Relaxed structures from a DFT study of S on O's site next to interstitial Cu in SiO2 (P3221)

They can include metastable forms, forms that only their symmetry keeps from distorting, and reference structures, such as a clean host or a free molecule. Many lattices were held, and may come from another functional. Learned potentials proposed many of the starting structures, and made any amorphous part.

A supercell with the defect (1 Cu, 95 O, 1 S and 48 Si atoms, charge +1), relaxed in r2SCAN:
145
Lattice="-12.2981 4.2602 0 -2.4596 -12.7805 0 7.3788 4.2602 10.8321" pbc="T T T"
Si -13.419 -6.281 0.014
Si -10.991 -1.974 0.006
Si -6.097 -1.989 0.043
Si -1.175 -2.017 0.046
Si -8.578 2.253 0.044
O -2.157 -6.12 0.473
O -4.587 -10.271 0.61
O -11.943 -6.1 0.62
O -7.061 -6.032 0.624
O -9.525 -1.759 0.641
O -4.629 -1.743 0.662
O -12.011 2.483 0.676
O -7.097 2.456 0.652
O -9.494 -6.876 1.131
O -4.607 -6.778 1.147
O -4.607 1.802 1.101
O -2.141 -11.047 1.16
O -7.08 -2.585 1.181
O -12.001 -2.461 1.176
O -2.171 -2.526 1.21
O -9.554 1.759 1.234
Si -1.211 -6.53 1.717
Si -3.609 -10.8 1.79
Si -10.955 -6.646 1.772
Si -6.065 -6.539 1.797
Si -8.531 -2.258 1.812
Si -3.636 -2.261 1.83
Si -6.048 2.009 1.8
Si -11.025 1.977 1.853
O -11.529 -8.013 2.4
O -6.577 -7.927 2.432
O -1.703 -7.896 2.418
O -4.163 -3.653 2.444
O -1.707 0.606 2.425
O 0.74 -3.669 2.492
O -9.126 -3.589 2.503
O -6.475 0.623 2.505
O -1.298 -5.324 2.794
O -10.869 -5.548 2.944
O -8.386 -1.083 2.907
O -3.545 -9.689 2.958
O -6.01 -5.431 2.971
O 1.324 -1.175 3.032
O -3.586 -1.139 2.991
O -6.002 3.138 2.956
Si -0.341 -4.267 3.532
Si -7.528 -8.501 3.608
Si -2.628 -8.524 3.587
Si -10.06 -4.327 3.589
Si -5.074 -4.288 3.614
Si -7.439 -0.002 3.636
Si -2.655 0.027 3.603
Si -10.01 4.242 3.607
O -3.583 -7.393 4.225
O -8.457 -7.328 4.215
O -11.194 -3.313 4.16
O -1.207 -3.085 4.205
O -3.575 1.197 4.221
O 1.388 1.162 4.232
O -6.004 -3.145 4.276
O -8.381 1.145 4.296
O 0.437 -5.05 4.719
O -1.687 -9.121 4.761
O -9.124 -4.853 4.801
O -4.13 -4.894 4.778
O -6.536 -0.658 4.821
O -1.736 -0.578 4.793
O -9.05 3.659 4.778
O -4.163 3.676 4.806
Si 1.033 -6.43 5.282
Si -3.642 -6.296 5.408
Si -8.547 -6.238 5.406
Si -5.936 -2.027 5.434
Si -1.194 -1.973 5.376
Si -8.491 2.299 5.418
Si -3.623 2.284 5.419
Si 1.301 2.277 5.403
S -9.252 -1.63 5.661
O 0.314 -1.743 5.924
O -4.446 -1.787 5.991
O 2.76 2.524 6.048
O -2.177 -6.093 6.059
O -7.093 -5.979 6.054
O -7.067 2.533 6.115
O -2.159 2.495 6.061
O 0.254 -6.908 6.6
O -4.646 -6.789 6.57
O -2.05 -2.493 6.648
O 2.75 -2.426 6.594
O -4.61 1.753 6.588
O 0.303 1.77 6.573
O -7.077 6.006 6.567
O -6.769 -2.578 6.736
Si -1.197 -6.566 7.247
Si -6.098 -6.512 7.215
Cu 2.349 -4.591 7.196
Si -3.537 -2.273 7.245
Si 1.257 -2.101 7.16
Si -1.157 1.994 7.228
Si 3.764 2.008 7.203
Si -8.247 -2.456 7.347
Si -6.053 1.997 7.256
O 3.235 0.626 7.843
O -8.911 -3.788 7.912
O -4.078 -3.651 7.886
O 0.825 -3.538 7.858
O -6.593 0.596 7.873
O -1.664 0.606 7.88
O -4.188 4.897 7.859
O -1.715 -7.894 7.973
O -1.041 -5.359 8.311
O 1.252 -1.002 8.314
O -5.996 -5.389 8.374
O -3.543 -1.14 8.396
O -5.992 3.088 8.44
O -1.11 3.1 8.407
O 3.839 3.121 8.376
O 3.985 -5.554 8.498
Si -5.057 -4.255 9.028
Si -0.153 -4.223 9.007
Si -2.619 0.014 9.046
Si 2.273 0.053 9.003
Si 2.328 -8.553 9.051
Si -7.451 -0.031 9.086
Si -5.081 4.273 9.05
Si -0.223 4.251 9.1
O 1.433 -7.324 9.591
O 3.761 -3.22 9.619
O -6.012 -3.095 9.634
O -1.075 -3.064 9.606
O -3.56 1.168 9.667
O 1.382 1.21 9.661
O -6.034 5.407 9.692
O -1.181 5.396 9.706
O 0.828 -4.842 10.125
O 3.172 -0.689 10.115
O -4.166 -4.876 10.229
O -1.712 -0.607 10.24
O -4.119 3.683 10.209
O -6.513 -0.581 10.267
O 5.649 3.634 10.273
O 0.694 3.655 10.292
Si 1.337 -6.233 10.789
Si 3.722 -2.057 10.76
Si -1.148 -1.997 10.827
